Relaxed structures: P6/mmm YSi2(10-11) on Fm-3m NaBr(100)

4 cells of YSi2(10-11) on 5 of NaBr(100), with [1-210] along [011]; the film is strained by +2.4% and −2.0% in the plane and −0.2% along its normal. The learned potential PET-MAD placed the film on the substrate, for up to three pairs of terminations. DFT then relaxed up to 6 Å on each side of the interface, with the rest of the substrate held and the rest of the film rigid, and the same atoms of each slab alone.

The interface (35 Br, 35 Na, 40 Si and 20 Y atoms), relaxed in r2SCAN+rVV10:
130
Lattice="4.165 0 0 0 20.8248 0 0 0 46.08" pbc="T T F"
Br 2.084 2.077 6.906
Br 2.084 6.242 6.906
Br 2.084 10.407 6.906
Br 2.084 14.572 6.906
Br 2.084 18.737 6.906
Na 0.003 4.162 7.035
Na 0.003 8.327 7.035
Na 0.003 12.492 7.035
Na 0.003 16.657 7.035
Na 0.003 20.822 7.035
Na 2.091 2.085 9.897
Br 0 4.162 9.934
Na 2.091 6.25 9.897
Br 0 8.327 9.934
Na 2.091 10.415 9.897
Br 0 12.492 9.934
Na 2.091 14.58 9.897
Br 0 16.657 9.934
Na 2.091 18.745 9.897
Br 0 20.822 9.934
Na 0 0 12.867
Br 2.083 2.083 12.867
Na 0 4.165 12.867
Br 2.083 6.247 12.867
Na 0 8.33 12.867
Br 2.083 10.412 12.867
Na 0 12.495 12.867
Br 2.083 14.577 12.867
Na 0 16.66 12.867
Br 2.083 18.742 12.867
Br 0 0 15.812
Na 2.083 2.083 15.812
Br 0 4.165 15.812
Na 2.083 6.247 15.812
Br 0 8.33 15.812
Na 2.083 10.412 15.812
Br 0 12.495 15.812
Na 2.083 14.577 15.812
Br 0 16.66 15.812
Na 2.083 18.742 15.812
Na 0 0 18.757
Br 2.083 2.083 18.757
Na 0 4.165 18.757
Br 2.083 6.247 18.757
Na 0 8.33 18.757
Br 2.083 10.412 18.757
Na 0 12.495 18.757
Br 2.083 14.577 18.757
Na 0 16.66 18.757
Br 2.083 18.742 18.757
Br 4.126 20.806 21.539
Na 2.054 2.076 21.573
Na 2.04 18.749 21.637
Br 4.148 4.177 21.688
Br 4.125 16.638 21.695
Na 2.102 6.185 21.835
Na 2.066 14.612 21.8
Br 0.099 8.296 21.92
Na 2.176 10.398 21.922
Br 0.043 12.51 21.924
Br 2.025 1.908 24.337
Na 4.098 20.806 24.381
Br 1.971 18.878 24.472
Na 4.019 3.802 24.711
Na 4.025 16.944 24.66
Br 1.922 14.915 24.91
Br 1.852 5.722 25.039
Na 0.628 8.27 25.04
Br 2.788 10.285 25.046
Na 4.059 12.857 25.014
Si 1.392 2.011 27.734
Si 3.552 17.679 27.696
Si 3.519 7.299 27.764
Si 1.365 12.45 27.774
Y 1.45 5.147 28.238
Y 3.433 10.323 28.233
Y 1.454 15.513 28.243
Si 3.496 3.019 28.392
Y 3.5 20.745 28.393
Si 1.411 8.221 28.481
Si 3.482 13.409 28.458
Si 1.45 18.617 28.465
Si 3.508 4.312 30.379
Si 1.412 9.544 30.412
Si 3.509 14.745 30.389
Si 1.427 19.917 30.423
Y 1.414 2.12 30.831
Y 3.522 7.329 30.819
Y 1.396 12.537 30.815
Y 3.526 17.719 30.815
Si 1.428 5.103 31.142
Si 3.492 10.308 31.151
Si 1.432 15.505 31.154
Si 3.507 20.689 31.194
Si 3.511 1.349 32.952
Si 1.429 6.555 32.952
Si 3.511 11.761 32.952
Si 1.429 16.967 32.952
Y 3.512 4.325 33.381
Y 1.429 9.531 33.381
Y 3.512 14.738 33.381
Y 1.429 19.944 33.381
Si 1.431 2.099 33.806
Si 3.513 7.306 33.806
Si 1.431 12.512 33.806
Si 3.513 17.718 33.806
Si 1.43 3.652 35.563
Si 3.513 8.858 35.563
Si 1.43 14.064 35.563
Si 3.513 19.27 35.563
Y 3.51 1.403 35.978
Y 1.427 6.609 35.978
Y 3.51 11.816 35.978
Y 1.427 17.022 35.978
Si 3.513 4.418 36.387
Si 1.431 9.624 36.387
Si 3.513 14.831 36.387
Si 1.431 20.037 36.387
Si 1.432 0.597 38.323
Si 3.514 5.803 38.323
Si 1.432 11.009 38.323
Si 3.514 16.215 38.323
Y 1.427 3.591 38.469
Y 3.51 8.797 38.469
Y 1.427 14.003 38.469
Y 3.51 19.209 38.469
Si 3.515 1.421 39.164
Si 1.432 6.627 39.164
Si 3.515 11.833 39.164
Si 1.432 17.039 39.164

The strained slab of P6/mmm YSi2(10-11) alone (40 Si and 20 Y atoms), relaxed in r2SCAN+rVV10:
60
Lattice="4.165 0 0 0 20.8248 0 0 0 25.6" pbc="T T F"
Si 1.434 2.085 7.04
Si 3.517 7.292 7.04
Si 1.434 12.498 7.041
Si 3.516 17.704 7.04
Y 1.434 5.142 7.76
Y 3.517 10.348 7.76
Y 1.434 15.555 7.76
Y 3.516 20.761 7.76
Si 3.517 2.999 7.873
Si 1.434 8.205 7.874
Si 3.517 13.411 7.873
Si 1.434 18.617 7.874
Si 3.517 4.35 9.806
Si 1.435 9.556 9.806
Si 3.517 14.762 9.806
Si 1.435 19.969 9.806
Y 1.435 2.15 10.236
Y 3.518 7.356 10.236
Y 1.435 12.562 10.236
Y 3.517 17.768 10.236
Si 1.435 5.115 10.601
Si 3.517 10.321 10.601
Si 1.435 15.527 10.601
Si 3.517 20.733 10.601
Si 3.518 1.409 12.368
Si 1.436 6.616 12.368
Si 3.518 11.822 12.368
Si 1.436 17.028 12.368
Y 3.519 4.386 12.796
Y 1.436 9.592 12.796
Y 3.519 14.798 12.796
Y 1.436 20.005 12.796
Si 1.438 2.16 13.222
Si 3.521 7.367 13.222
Si 1.438 12.573 13.222
Si 3.521 17.779 13.222
Si 1.437 3.713 14.979
Si 3.52 8.919 14.979
Si 1.437 14.125 14.979
Si 3.52 19.331 14.979
Y 3.517 1.464 15.394
Y 1.435 6.67 15.394
Y 3.517 11.876 15.394
Y 1.435 17.082 15.394
Si 3.521 4.479 15.803
Si 1.438 9.685 15.803
Si 3.521 14.891 15.803
Si 1.438 20.098 15.803
Si 1.439 0.657 17.738
Si 3.521 5.864 17.738
Si 1.439 11.07 17.738
Si 3.521 16.276 17.738
Y 1.435 3.651 17.884
Y 3.517 8.858 17.884
Y 1.435 14.064 17.884
Y 3.517 19.27 17.884
Si 3.522 1.481 18.58
Si 1.44 6.688 18.58
Si 3.522 11.894 18.58
Si 1.44 17.1 18.58
